Relaxed structures from a DFT study of Si substituting for Ni at the coincidence interface of NiAl(110) with Ta-terminated WC-type TaN(0001)

They can include metastable forms and reference structures, such as a clean host or a free molecule. Learned potentials proposed many of the starting structures, and made any amorphous part.

A periodic cell (Al78N60Ni77SiTa80), relaxed in r2SCAN with the first 66 atoms held:
296
Lattice="-8.5906 8.0993 0 -5.7271 -12.149 0 -0.0582 0.4346 23.472" pbc="T T T"
Ni -6.718 -8.091 0.208
Ni -8.602 -3.862 0.227
Ni -9.191 -7.837 0.317
Ni -6.102 -4.305 0.259
Ni -3.56 -4.176 0.258
Ni -12.082 -3.805 0.308
Ni -11.728 -0.152 0.332
Ni -0.564 -0.095 0.284
Ni -8.913 0.208 0.302
Ni -9.167 4.173 0.252
Ni -5.968 4.305 0.345
Al -4.942 -9.923 0.364
Al -4.818 -6.424 0.356
Al -10.448 -5.653 0.384
Al -2.179 -2.166 0.442
Al -10.343 -2.115 0.378
Al -7.555 -1.764 0.414
Al -1.997 1.885 0.4
Al -10.459 2.085 0.374
Al -7.443 2.376 0.408
Al -7.668 6.096 0.378
Al -4.993 -2.033 0.492
Ni -3.462 -0.178 0.512
Ni -6.156 0.343 0.475
Al -4.598 2.141 0.517
Al -7.687 -6.005 0.758
N -4.347 -6.405 20.047
N -5.057 -9.253 20.054
N -7.192 -7.238 20.104
N -9.377 -5.212 20.108
N -6.496 -4.389 20.088
N -3.619 -3.574 20.053
N -11.529 -3.186 20.069
N -8.662 -2.391 20.101
N -5.774 -1.571 20.094
N -2.891 -0.736 20.09
N -10.801 -0.348 20.075
N -7.946 0.446 20.101
N -5.075 1.257 20.11
N -2.199 2.089 20.079
N -10.095 2.502 20.054
N -7.24 3.281 20.074
N -4.354 4.089 20.077
N -9.35 5.323 20.077
N -6.504 6.116 20.08
N -8.64 8.171 20.066
Ta -6.258 -10.439 21.516
Ta -8.389 -8.433 21.543
Ta -5.473 -7.631 21.539
Ta -10.57 -6.49 21.504
Ta -4.807 -4.744 21.475
Ta -12.706 -4.4 21.525
Ta -6.971 -2.798 21.55
Ta -4.045 -1.955 21.532
Ta -12.017 -1.556 21.528
Ta -1.183 -1.141 21.531
Ta -9.159 -0.771 21.541
Ta -11.3 1.288 21.519
Ta -8.502 2.066 21.524
Ta -5.632 2.887 21.543
Ta -10.563 4.123 21.522
Ta -7.689 4.861 21.549
Ta -7.681 -5.612 21.599
Ta -9.924 -3.611 21.555
Ta -6.274 0.002 21.598
Ta -3.388 0.92 21.597
Ni -3.384 -6.107 2.347
Ni -11.933 -1.973 2.34
Ni -6.312 -10.115 2.406
Al -4.825 -8.12 2.39
Ni -11.896 -5.946 2.375
Al -4.819 -4.06 2.414
Al -13.416 -3.993 2.357
Al -1.977 -4.045 2.374
Al -10.458 -3.927 2.401
Ni -8.973 -1.934 2.429
Al -1.965 -0.017 2.429
Al -10.438 0.051 2.372
Ni -9.022 2.122 2.373
Al -7.614 4.176 2.375
Ni -9.13 6.108 2.38
Al -7.716 -8.079 2.465
Ni -6.176 -6.08 2.537
Al -7.601 -3.977 2.474
Ni -3.469 -2.018 2.509
Ni -6.237 -1.948 2.542
Al -7.613 0.123 2.452
Al -4.822 0.058 2.517
Ni -3.354 2.039 2.525
Ni -6.165 2.136 2.491
Al -4.77 4.144 2.451
Ni -9.148 -5.998 2.574
Al -4.797 -10.07 4.384
Ni -6.241 -8.049 4.442
Ni -11.955 -3.962 4.382
Ni -3.379 -3.98 4.43
Al -10.497 -1.969 4.413
Al -1.933 -1.985 4.447
Ni -11.918 0.038 4.379
Ni -0.509 0.044 4.417
Al -10.505 2.081 4.391
Ni -9.077 4.115 4.374
Ni -6.219 4.096 4.443
Al -7.648 6.137 4.403
Al -7.671 -10.08 4.475
Ni -9.126 -8.036 4.505
Al -10.562 -6.006 4.511
Al -7.669 -6.029 4.515
Al -4.765 -6.04 4.462
Ni -9.083 -4.008 4.479
Ni -6.232 -4.034 4.497
Al -7.665 -1.978 4.519
Al -4.83 -1.979 4.533
Ni -3.385 0.026 4.505
Ni -9.067 0.06 4.461
Ni -6.246 0.059 4.549
Al -7.653 2.093 4.473
Al -4.803 2.075 4.527
Ni -6.222 -10.044 6.419
Al -4.768 -8.041 6.407
Ni -3.34 -5.988 6.421
Al -13.4 -3.994 6.403
Ni -11.955 -1.982 6.412
Al -10.524 0.048 6.44
Al -10.509 4.11 6.43
Al -7.638 4.087 6.446
Ni -9.063 6.119 6.446
Al -7.677 -8.034 6.482
Ni -11.989 -6.008 6.507
Ni -9.128 -6.028 6.545
Ni -6.229 -6.032 6.519
Al -10.545 -4.01 6.472
Al -7.666 -3.998 6.544
Al -4.837 -3.98 6.479
Ni -9.117 -1.998 6.513
Ni -3.353 -1.977 6.495
Al -7.693 0.048 6.55
Al -1.933 0.057 6.454
Ni -9.106 2.082 6.471
Ni -3.371 2.093 6.507
Al -4.824 4.096 6.544
Ni -6.267 -1.945 6.555
Al -4.796 0.055 6.556
Ni -6.236 2.043 6.557
Ni -6.187 -8.03 8.418
Al -4.763 -6.009 8.446
Ni -12.059 -4.031 8.435
Ni -3.432 -3.965 8.395
Al -13.401 -1.973 8.421
Ni -11.952 0.021 8.422
Ni -0.513 0.081 8.405
Ni -9.043 4.057 8.402
Al -7.646 -10.019 8.484
Al -7.652 -5.966 8.547
Ni -9.147 -4.028 8.545
Al -10.571 -2.041 8.505
Al -4.767 -1.907 8.53
Al -1.874 -1.948 8.484
Ni -9.206 0.005 8.546
Ni -3.271 0.074 8.531
Al -10.579 2.055 8.475
Al -7.688 6.07 8.53
Ni -9.051 -8.001 8.574
Al -10.604 -6.074 8.556
Ni -6.194 -3.939 8.642
Al -7.721 -1.975 8.577
Ni -6.248 0.041 8.621
Al -7.719 2 8.553
Al -4.748 2.061 8.577
Ni -6.279 4.004 8.586
Al -10.544 4.12 10.197
Ni -6.203 -9.823 10.432
Al -4.623 -8.087 10.431
Al -13.602 -4.05 10.445
Al -7.499 -7.813 10.512
Al -10.789 -4.197 10.498
Ni -12.05 -2.218 10.451
Al -1.856 0.269 10.537
Ni -3.561 -5.799 10.636
Al -7.803 -4.008 10.57
Al -4.656 -3.523 10.612
Ni -6.399 -1.813 10.623
Al -10.625 -0.121 10.556
Al -4.655 -0.111 10.581
Al -7.84 0.198 10.59
Ni -6.037 1.872 10.624
Ni -3.239 2.219 10.646
Al -7.704 3.708 10.595
Al -4.787 4.092 10.572
Ni -9.258 -5.995 10.664
Ni -9.207 -2.085 10.661
Ni -2.864 -1.823 10.749
Ni -8.969 5.845 10.698
Ni -6.429 5.953 10.69
Si -5.888 -5.797 10.836
Ni -9.625 2.035 10.758
Ta -6.259 -10.518 12.819
Ta -11.977 -1.502 12.83
Ta -10.544 4.119 12.83
Ta -8.495 -8.466 12.902
Ta -5.595 -7.628 12.878
Ta -10.546 -6.409 12.899
Ta -7.673 -5.662 12.862
Ta -12.622 -4.386 12.884
Ta -9.76 -3.573 12.892
Ta -6.967 -2.77 12.895
Ta -4.175 -1.981 12.897
Ta -1.225 -1.176 12.883
Ta -9.112 -0.72 12.911
Ta -6.28 0.061 12.9
Ta -3.42 0.853 12.889
Ta -11.23 1.293 12.893
Ta -8.326 2.088 12.888
Ta -5.561 2.902 12.911
Ta -7.657 4.972 12.948
Ta -4.797 -4.813 12.977
N -5.066 -9.263 14.316
N -7.226 -7.245 14.348
N -9.335 -5.207 14.345
N -11.47 -3.161 14.328
N -2.922 -0.763 14.336
N -10.778 -0.336 14.345
N -2.209 2.068 14.328
N -10.045 2.486 14.326
N -9.346 5.334 14.341
N -8.629 8.155 14.327
N -4.34 -6.436 14.363
N -6.493 -4.407 14.355
N -3.627 -3.573 14.351
N -8.63 -2.357 14.357
N -5.792 -1.564 14.367
N -7.91 0.466 14.374
N -5.063 1.271 14.355
N -7.201 3.315 14.379
N -4.356 4.118 14.371
N -6.47 6.145 14.365
Ta -6.253 -10.472 15.745
Ta -11.978 -1.558 15.749
Ta -10.544 4.112 15.75
Ta -8.404 -8.452 15.774
Ta -5.539 -7.645 15.762
Ta -10.544 -6.415 15.783
Ta -7.686 -5.614 15.775
Ta -4.822 -4.804 15.786
Ta -12.691 -4.385 15.76
Ta -9.827 -3.58 15.771
Ta -6.971 -2.778 15.784
Ta -4.107 -1.964 15.775
Ta -1.243 -1.152 15.762
Ta -9.114 -0.747 15.781
Ta -6.254 0.06 15.787
Ta -3.391 0.865 15.773
Ta -11.262 1.276 15.766
Ta -8.399 2.09 15.777
Ta -5.538 2.895 15.787
Ta -7.683 4.925 15.786
N -5.062 -9.257 17.196
N -7.212 -7.231 17.217
N -4.347 -6.426 17.206
N -9.352 -5.207 17.222
N -6.502 -4.401 17.222
N -3.624 -3.58 17.208
N -11.502 -3.179 17.205
N -8.641 -2.373 17.224
N -5.779 -1.562 17.226
N -2.912 -0.747 17.216
N -10.789 -0.348 17.209
N -7.924 0.46 17.226
N -5.06 1.268 17.229
N -2.197 2.08 17.21
N -10.073 2.493 17.204
N -7.209 3.295 17.225
N -4.346 4.102 17.223
N -9.359 5.326 17.208
N -6.491 6.137 17.216
N -8.638 8.162 17.199
Ta -6.256 -10.466 18.641
Ta -5.542 -7.631 18.648
Ta -4.827 -4.795 18.642
Ta -12.701 -4.397 18.647
Ta -11.986 -1.56 18.644
Ta -11.27 1.277 18.644
Ta -10.551 4.117 18.64
Ta -8.405 -8.447 18.662
Ta -10.553 -6.427 18.659
Ta -7.691 -5.614 18.681
Ta -9.839 -3.591 18.664
Ta -6.978 -2.778 18.67
Ta -4.106 -1.956 18.66
Ta -1.242 -1.148 18.653
Ta -9.124 -0.758 18.665
Ta -6.258 0.052 18.681
Ta -3.393 0.87 18.673
Ta -8.41 2.077 18.658
Ta -5.544 2.881 18.67
Ta -7.691 4.917 18.659

A periodic cell (Al78N60Ni77SiTa80), relaxed in r2SCAN with the first 66 atoms held:
296
Lattice="-8.5906 8.0993 0 -5.7271 -12.149 0 -0.0582 0.4346 23.472" pbc="T T T"
Ni -6.718 -8.091 0.208
Ni -8.602 -3.862 0.227
Ni -9.191 -7.837 0.317
Ni -6.102 -4.305 0.259
Ni -3.56 -4.176 0.258
Ni -12.082 -3.805 0.308
Ni -11.728 -0.152 0.332
Ni -0.564 -0.095 0.284
Ni -8.913 0.208 0.302
Ni -9.167 4.173 0.252
Ni -5.968 4.305 0.345
Al -4.942 -9.923 0.364
Al -4.818 -6.424 0.356
Al -10.448 -5.653 0.384
Al -2.179 -2.166 0.442
Al -10.343 -2.115 0.378
Al -7.555 -1.764 0.414
Al -1.997 1.885 0.4
Al -10.459 2.085 0.374
Al -7.443 2.376 0.408
Al -7.668 6.096 0.378
Al -4.993 -2.033 0.492
Ni -3.462 -0.178 0.512
Ni -6.156 0.343 0.475
Al -4.598 2.141 0.517
Al -7.687 -6.005 0.758
N -4.347 -6.405 20.047
N -5.057 -9.253 20.054
N -7.192 -7.238 20.104
N -9.377 -5.212 20.108
N -6.496 -4.389 20.088
N -3.619 -3.574 20.053
N -11.529 -3.186 20.069
N -8.662 -2.391 20.101
N -5.774 -1.571 20.094
N -2.891 -0.736 20.09
N -10.801 -0.348 20.075
N -7.946 0.446 20.101
N -5.075 1.257 20.11
N -2.199 2.089 20.079
N -10.095 2.502 20.054
N -7.24 3.281 20.074
N -4.354 4.089 20.077
N -9.35 5.323 20.077
N -6.504 6.116 20.08
N -8.64 8.171 20.066
Ta -6.258 -10.439 21.516
Ta -8.389 -8.433 21.543
Ta -5.473 -7.631 21.539
Ta -10.57 -6.49 21.504
Ta -4.807 -4.744 21.475
Ta -12.706 -4.4 21.525
Ta -6.971 -2.798 21.55
Ta -4.045 -1.955 21.532
Ta -12.017 -1.556 21.528
Ta -1.183 -1.141 21.531
Ta -9.159 -0.771 21.541
Ta -11.3 1.288 21.519
Ta -8.502 2.066 21.524
Ta -5.632 2.887 21.543
Ta -10.563 4.123 21.522
Ta -7.689 4.861 21.549
Ta -7.681 -5.612 21.599
Ta -9.924 -3.611 21.555
Ta -6.274 0.002 21.598
Ta -3.388 0.92 21.597
Ni -3.378 -6.11 2.347
Ni -11.926 -1.977 2.342
Ni -6.301 -10.121 2.405
Al -4.818 -8.124 2.395
Ni -11.881 -5.947 2.372
Al -4.812 -4.062 2.408
Al -13.404 -3.997 2.357
Al -1.965 -4.046 2.371
Al -10.443 -3.929 2.399
Ni -8.963 -1.932 2.429
Al -10.431 0.048 2.369
Al -1.955 -0.02 2.428
Al -7.604 0.124 2.448
Ni -9.013 2.119 2.374
Al -7.602 4.175 2.375
Ni -9.12 6.107 2.379
Al -7.702 -8.084 2.469
Ni -6.17 -6.081 2.534
Al -7.591 -3.976 2.466
Ni -3.463 -2.02 2.504
Ni -6.23 -1.943 2.535
Al -4.81 0.059 2.515
Ni -3.34 2.034 2.528
Ni -6.151 2.137 2.491
Al -4.755 4.141 2.453
Ni -9.134 -6 2.574
Ni -11.931 -3.97 4.382
Ni -3.37 -3.988 4.414
Al -13.371 -1.981 4.389
Al -10.475 -1.974 4.404
Al -1.92 -1.993 4.436
Ni -11.903 0.033 4.381
Ni -0.487 0.025 4.415
Al -10.496 2.076 4.384
Ni -9.058 4.107 4.375
Ni -6.193 4.091 4.449
Al -7.627 6.128 4.398
Al -7.646 -10.089 4.484
Ni -6.227 -8.064 4.457
Ni -9.1 -8.046 4.516
Al -4.755 -6.051 4.456
Al -10.531 -6.013 4.509
Al -7.65 -6.04 4.518
Ni -9.057 -4.013 4.477
Ni -6.224 -4.039 4.48
Al -7.644 -1.981 4.517
Al -4.824 -1.981 4.522
Ni -3.37 0.025 4.505
Ni -9.045 0.062 4.457
Ni -6.227 0.067 4.538
Al -7.632 2.093 4.464
Al -4.78 2.071 4.529
Ni -6.185 -10.064 6.444
Al -4.741 -8.053 6.413
Ni -3.334 -6.002 6.422
Al -13.359 -3.997 6.405
Al -4.817 -3.997 6.445
Ni -11.907 -1.986 6.401
Al -10.497 0.039 6.428
Al -1.913 0.053 6.444
Ni -9.081 2.052 6.438
Al -10.484 4.09 6.412
Al -7.619 4.073 6.448
Ni -9.047 6.109 6.439
Al -7.639 -8.048 6.508
Ni -11.951 -6.015 6.477
Ni -6.199 -6.046 6.518
Al -10.507 -4.024 6.474
Al -7.658 -4.015 6.547
Ni -9.091 -1.997 6.502
Ni -3.345 -1.984 6.462
Al -7.657 0.027 6.545
Ni -3.347 2.081 6.518
Ni -9.088 -6.049 6.562
Ni -6.245 -1.977 6.562
Al -4.776 0.041 6.556
Ni -6.214 2.031 6.555
Al -4.806 4.081 6.55
Ni -3.401 -3.972 8.342
Al -13.304 -1.98 8.436
Al -1.873 -1.959 8.425
Ni -11.902 0.01 8.411
Ni -0.487 0.133 8.381
Al -10.548 2.024 8.446
Ni -9.024 4.05 8.417
Al -7.607 -10.005 8.502
Ni -6.102 -8.024 8.451
Al -4.738 -6.001 8.496
Ni -11.986 -4.07 8.453
Al -10.517 -2.063 8.504
Al -4.74 -1.924 8.529
Ni -9.165 -0.008 8.533
Ni -3.23 0.065 8.54
Al -7.697 1.984 8.529
Al -7.668 6.089 8.455
Ni -9.055 -8.04 8.573
Al -10.571 -6.12 8.554
Al -7.605 -5.999 8.562
Ni -9.15 -4.07 8.589
Ni -6.162 -3.961 8.56
Al -7.688 -2.001 8.582
Ni -6.211 0.036 8.625
Al -4.728 2.053 8.581
Ni -6.289 3.998 8.603
Al -10.617 3.986 10.164
Ni -6.104 -9.869 10.425
Al -4.593 -8.05 10.448
Al -13.541 -3.98 10.403
Al -7.411 -7.87 10.523
Ni -11.876 -2.305 10.507
Al -10.597 -0.17 10.547
Ni -6.045 -5.87 10.577
Al -10.762 -4.399 10.556
Al -7.654 -4.023 10.568
Al -4.727 -3.639 10.562
Ni -6.361 -1.79 10.639
Al -4.596 -0.154 10.583
Al -7.816 0.192 10.587
Al -1.835 0.261 10.552
Al -7.645 3.578 10.634
Al -4.762 4.136 10.578
Ni -8.99 -6.043 10.669
Ni -3.544 -5.862 10.676
Ni -9.134 -2.125 10.663
Ni -2.78 -1.918 10.715
Ni -5.954 1.826 10.655
Ni -3.206 2.227 10.657
Ni -6.663 5.919 10.675
Ni -9.608 1.972 10.75
Si -9.01 5.8 10.847
Ta -6.287 -10.508 12.827
Ta -11.994 -1.497 12.838
Ta -10.542 4.112 12.813
Ta -8.512 -8.438 12.9
Ta -5.615 -7.63 12.884
Ta -10.572 -6.397 12.883
Ta -7.682 -5.656 12.886
Ta -4.85 -4.868 12.925
Ta -12.656 -4.378 12.892
Ta -9.784 -3.546 12.884
Ta -6.978 -2.775 12.903
Ta -4.174 -1.996 12.874
Ta -1.257 -1.143 12.948
Ta -9.113 -0.719 12.905
Ta -6.269 0.058 12.898
Ta -3.435 0.867 12.892
Ta -11.246 1.277 12.883
Ta -8.336 2.079 12.904
Ta -5.581 2.916 12.916
Ta -7.688 4.953 12.971
N -5.084 -9.264 14.323
N -9.353 -5.198 14.338
N -3.647 -3.592 14.319
N -11.491 -3.159 14.323
N -2.945 -0.76 14.347
N -10.789 -0.34 14.347
N -2.226 2.08 14.333
N -10.058 2.482 14.325
N -8.64 8.165 14.348
N -7.241 -7.242 14.357
N -4.352 -6.438 14.351
N -6.505 -4.407 14.354
N -8.641 -2.358 14.357
N -5.795 -1.567 14.357
N -7.912 0.463 14.373
N -5.072 1.279 14.357
N -7.21 3.312 14.394
N -4.37 4.129 14.369
N -9.364 5.332 14.359
N -6.488 6.149 14.367
Ta -10.557 4.108 15.748
Ta -6.265 -10.468 15.754
Ta -8.415 -8.446 15.776
Ta -5.551 -7.643 15.762
Ta -10.556 -6.41 15.779
Ta -7.697 -5.61 15.778
Ta -4.83 -4.805 15.769
Ta -12.701 -4.383 15.768
Ta -9.838 -3.579 15.768
Ta -6.977 -2.778 15.782
Ta -4.116 -1.969 15.766
Ta -11.99 -1.557 15.751
Ta -1.255 -1.151 15.782
Ta -9.122 -0.747 15.779
Ta -6.26 0.059 15.785
Ta -3.402 0.868 15.777
Ta -11.272 1.274 15.762
Ta -8.408 2.088 15.782
Ta -5.547 2.898 15.791
Ta -7.694 4.926 15.799
N -5.069 -9.256 17.199
N -7.219 -7.229 17.219
N -4.354 -6.425 17.202
N -9.36 -5.205 17.222
N -6.506 -4.4 17.22
N -3.632 -3.583 17.201
N -11.509 -3.178 17.207
N -8.647 -2.373 17.222
N -5.783 -1.563 17.223
N -2.922 -0.747 17.219
N -10.795 -0.348 17.208
N -7.929 0.459 17.226
N -5.067 1.269 17.23
N -2.206 2.083 17.213
N -10.081 2.492 17.203
N -7.216 3.295 17.23
N -4.354 4.105 17.224
N -9.367 5.325 17.214
N -6.498 6.138 17.22
N -8.646 8.164 17.208
Ta -6.26 -10.464 18.645
Ta -5.545 -7.629 18.648
Ta -4.83 -4.796 18.638
Ta -11.989 -1.559 18.645
Ta -11.274 1.277 18.642
Ta -10.556 4.116 18.64
Ta -8.408 -8.446 18.663
Ta -10.557 -6.426 18.659
Ta -7.694 -5.612 18.681
Ta -12.704 -4.396 18.65
Ta -9.843 -3.59 18.664
Ta -6.981 -2.778 18.669
Ta -4.11 -1.957 18.658
Ta -1.247 -1.148 18.658
Ta -9.127 -0.758 18.664
Ta -6.261 0.052 18.68
Ta -3.397 0.87 18.675
Ta -8.414 2.076 18.659
Ta -5.548 2.882 18.671
Ta -7.695 4.917 18.663

A periodic cell (Al78N60Ni77SiTa80), relaxed in r2SCAN with the first 66 atoms held:
296
Lattice="-8.5906 8.0993 0 -5.7271 -12.149 0 -0.0582 0.4346 23.472" pbc="T T T"
Ni -6.718 -8.091 0.208
Ni -8.602 -3.862 0.227
Ni -9.191 -7.837 0.317
Ni -6.102 -4.305 0.259
Ni -3.56 -4.176 0.258
Ni -12.082 -3.805 0.308
Ni -11.728 -0.152 0.332
Ni -0.564 -0.095 0.284
Ni -8.913 0.208 0.302
Ni -9.167 4.173 0.252
Ni -5.968 4.305 0.345
Al -4.942 -9.923 0.364
Al -4.818 -6.424 0.356
Al -10.448 -5.653 0.384
Al -2.179 -2.166 0.442
Al -10.343 -2.115 0.378
Al -7.555 -1.764 0.414
Al -1.997 1.885 0.4
Al -10.459 2.085 0.374
Al -7.443 2.376 0.408
Al -7.668 6.096 0.378
Al -4.993 -2.033 0.492
Ni -3.462 -0.178 0.512
Ni -6.156 0.343 0.475
Al -4.598 2.141 0.517
Al -7.687 -6.005 0.758
N -4.347 -6.405 20.047
N -5.057 -9.253 20.054
N -7.192 -7.238 20.104
N -9.377 -5.212 20.108
N -6.496 -4.389 20.088
N -3.619 -3.574 20.053
N -11.529 -3.186 20.069
N -8.662 -2.391 20.101
N -5.774 -1.571 20.094
N -2.891 -0.736 20.09
N -10.801 -0.348 20.075
N -7.946 0.446 20.101
N -5.075 1.257 20.11
N -2.199 2.089 20.079
N -10.095 2.502 20.054
N -7.24 3.281 20.074
N -4.354 4.089 20.077
N -9.35 5.323 20.077
N -6.504 6.116 20.08
N -8.64 8.171 20.066
Ta -6.258 -10.439 21.516
Ta -8.389 -8.433 21.543
Ta -5.473 -7.631 21.539
Ta -10.57 -6.49 21.504
Ta -4.807 -4.744 21.475
Ta -12.706 -4.4 21.525
Ta -6.971 -2.798 21.55
Ta -4.045 -1.955 21.532
Ta -12.017 -1.556 21.528
Ta -1.183 -1.141 21.531
Ta -9.159 -0.771 21.541
Ta -11.3 1.288 21.519
Ta -8.502 2.066 21.524
Ta -5.632 2.887 21.543
Ta -10.563 4.123 21.522
Ta -7.689 4.861 21.549
Ta -7.681 -5.612 21.599
Ta -9.924 -3.611 21.555
Ta -6.274 0.002 21.598
Ta -3.388 0.92 21.597
Ni -3.379 -6.115 2.344
Ni -11.928 -1.978 2.342
Ni -6.302 -10.125 2.409
Al -4.822 -8.127 2.393
Ni -11.882 -5.951 2.378
Al -4.814 -4.066 2.41
Al -1.969 -4.05 2.369
Al -13.406 -4.002 2.359
Al -10.447 -3.932 2.4
Ni -8.965 -1.938 2.43
Al -10.433 0.044 2.368
Al -1.957 -0.024 2.43
Al -7.605 0.12 2.446
Ni -9.017 2.115 2.373
Al -7.603 4.171 2.373
Ni -9.122 6.103 2.38
Al -7.706 -8.087 2.469
Ni -6.172 -6.083 2.535
Al -7.593 -3.981 2.471
Ni -3.464 -2.024 2.507
Ni -6.231 -1.949 2.538
Al -4.81 0.054 2.518
Ni -3.342 2.032 2.529
Ni -6.152 2.132 2.493
Al -4.755 4.137 2.455
Ni -9.137 -6.002 2.577
Ni -11.935 -3.978 4.387
Ni -3.37 -3.995 4.417
Al -13.373 -1.991 4.393
Al -10.483 -1.984 4.409
Al -1.927 -2 4.442
Ni -11.907 0.022 4.375
Ni -9.052 0.05 4.45
Ni -0.489 0.013 4.422
Al -10.498 2.067 4.388
Ni -9.063 4.099 4.364
Ni -6.198 4.086 4.443
Al -7.628 6.12 4.401
Al -7.649 -10.098 4.486
Ni -9.101 -8.057 4.525
Ni -6.228 -8.074 4.45
Al -4.755 -6.06 4.458
Al -10.537 -6.024 4.521
Al -7.652 -6.047 4.521
Ni -9.068 -4.021 4.482
Ni -6.222 -4.046 4.486
Al -7.651 -1.991 4.515
Al -4.819 -1.989 4.533
Ni -3.37 0.017 4.512
Ni -6.235 0.056 4.534
Al -7.639 2.084 4.465
Al -4.785 2.064 4.532
Ni -6.187 -10.077 6.443
Al -4.743 -8.067 6.412
Ni -3.337 -6.009 6.427
Al -13.369 -4.018 6.415
Ni -11.916 -2.012 6.414
Al -10.504 0.025 6.427
Al -10.494 4.082 6.409
Al -7.619 4.065 6.434
Ni -9.047 6.101 6.427
Al -7.636 -8.056 6.507
Ni -6.194 -6.055 6.516
Ni -11.965 -6.037 6.511
Al -10.516 -4.043 6.483
Al -7.658 -4.03 6.544
Al -4.809 -4.004 6.457
Ni -9.1 -2.013 6.503
Ni -6.26 -1.987 6.549
Ni -3.336 -1.987 6.507
Al -7.672 0.019 6.543
Al -4.788 0.035 6.543
Al -1.912 0.044 6.455
Ni -9.084 2.051 6.452
Ni -3.348 2.068 6.526
Al -4.808 4.072 6.549
Ni -9.089 -6.06 6.57
Ni -6.23 2.018 6.557
Ni -3.396 -3.992 8.383
Al -13.33 -2.01 8.439
Ni -11.911 -0.031 8.412
Ni -0.5 0.086 8.407
Al -10.548 1.985 8.445
Ni -9.028 4.066 8.363
Al -7.596 -10.013 8.502
Ni -6.103 -8.033 8.453
Al -4.736 -6.018 8.493
Ni -12.015 -4.09 8.458
Al -10.534 -2.098 8.517
Al -1.868 -1.97 8.458
Al -4.768 -1.933 8.506
Ni -9.177 -0.044 8.533
Ni -3.268 0.095 8.524
Al -7.681 6.053 8.521
Ni -9.047 -8.053 8.571
Al -10.569 -6.125 8.567
Al -7.604 -6.01 8.568
Ni -9.134 -4.081 8.576
Ni -6.166 -3.968 8.567
Al -7.695 -2.017 8.578
Ni -6.214 0.026 8.615
Al -7.717 1.976 8.553
Al -4.747 2.059 8.574
Ni -6.281 3.984 8.597
Al -10.467 3.9 10.156
Ni -6.083 -9.865 10.446
Al -4.591 -8.028 10.449
Al -13.581 -4.112 10.439
Al -7.421 -7.875 10.524
Al -10.734 -4.335 10.535
Al -4.753 -3.689 10.548
Ni -11.973 -2.323 10.508
Al -1.827 0.289 10.536
Ni -6.027 -5.893 10.579
Al -7.662 -4.05 10.572
Ni -6.341 -1.814 10.621
Al -10.613 -0.228 10.55
Al -4.646 -0.083 10.573
Al -7.81 0.143 10.582
Ni -6.054 1.881 10.614
Ni -3.226 2.202 10.64
Al -7.714 3.687 10.593
Al -4.755 4.109 10.576
Ni -9.039 -6.052 10.679
Ni -3.518 -5.831 10.667
Ni -9.135 -2.153 10.664
Ni -9.059 5.797 10.664
Ni -6.505 5.914 10.701
Ni -9.593 1.871 10.773
Si -2.701 -2.037 10.929
Ta -6.285 -10.514 12.836
Ta -11.994 -1.503 12.844
Ta -10.554 4.12 12.817
Ta -8.507 -8.448 12.903
Ta -5.618 -7.633 12.884
Ta -10.556 -6.401 12.889
Ta -7.68 -5.663 12.887
Ta -4.861 -4.873 12.927
Ta -12.633 -4.374 12.894
Ta -9.78 -3.547 12.896
Ta -6.989 -2.774 12.901
Ta -4.214 -1.99 12.877
Ta -1.225 -1.132 12.923
Ta -9.118 -0.711 12.904
Ta -6.267 0.064 12.898
Ta -3.425 0.877 12.9
Ta -11.248 1.273 12.88
Ta -8.325 2.088 12.887
Ta -5.572 2.912 12.907
Ta -7.673 4.984 12.941
N -5.08 -9.264 14.326
N -9.348 -5.198 14.345
N -3.646 -3.593 14.317
N -11.482 -3.155 14.338
N -2.928 -0.756 14.339
N -10.789 -0.337 14.349
N -2.221 2.079 14.344
N -10.06 2.489 14.311
N -9.359 5.336 14.345
N -8.631 8.165 14.346
N -7.239 -7.244 14.36
N -4.353 -6.437 14.351
N -6.509 -4.407 14.355
N -8.639 -2.355 14.36
N -5.807 -1.561 14.367
N -7.913 0.471 14.367
N -5.07 1.28 14.36
N -7.208 3.323 14.375
N -4.368 4.129 14.371
N -6.479 6.15 14.363
Ta -10.554 4.111 15.742
Ta -6.262 -10.468 15.755
Ta -8.414 -8.447 15.779
Ta -5.55 -7.642 15.763
Ta -10.554 -6.409 15.781
Ta -7.696 -5.61 15.78
Ta -4.83 -4.803 15.769
Ta -12.698 -4.382 15.768
Ta -9.836 -3.577 15.774
Ta -6.978 -2.777 15.784
Ta -4.114 -1.967 15.767
Ta -11.987 -1.555 15.755
Ta -1.251 -1.151 15.773
Ta -9.121 -0.743 15.779
Ta -6.261 0.063 15.785
Ta -3.399 0.868 15.779
Ta -11.271 1.278 15.759
Ta -8.406 2.094 15.773
Ta -5.546 2.9 15.787
Ta -7.692 4.928 15.786
N -5.067 -9.255 17.201
N -7.218 -7.229 17.221
N -4.352 -6.423 17.201
N -9.358 -5.204 17.224
N -6.505 -4.399 17.221
N -3.632 -3.581 17.199
N -11.507 -3.176 17.21
N -8.646 -2.37 17.224
N -5.782 -1.561 17.223
N -2.92 -0.748 17.216
N -10.794 -0.345 17.207
N -7.929 0.463 17.223
N -5.067 1.27 17.23
N -2.205 2.082 17.215
N -10.079 2.495 17.198
N -7.216 3.297 17.224
N -4.353 4.105 17.224
N -9.365 5.326 17.208
N -6.497 6.138 17.218
N -8.644 8.163 17.206
Ta -6.259 -10.464 18.645
Ta -5.545 -7.629 18.648
Ta -4.83 -4.795 18.638
Ta -12.703 -4.396 18.65
Ta -11.988 -1.558 18.646
Ta -11.273 1.278 18.641
Ta -10.555 4.117 18.637
Ta -8.408 -8.446 18.664
Ta -10.556 -6.426 18.659
Ta -7.693 -5.612 18.682
Ta -9.842 -3.59 18.666
Ta -6.981 -2.777 18.67
Ta -4.109 -1.957 18.657
Ta -1.246 -1.148 18.655
Ta -9.127 -0.756 18.664
Ta -6.26 0.053 18.68
Ta -3.397 0.87 18.675
Ta -8.413 2.078 18.656
Ta -5.548 2.882 18.67
Ta -7.695 4.917 18.659
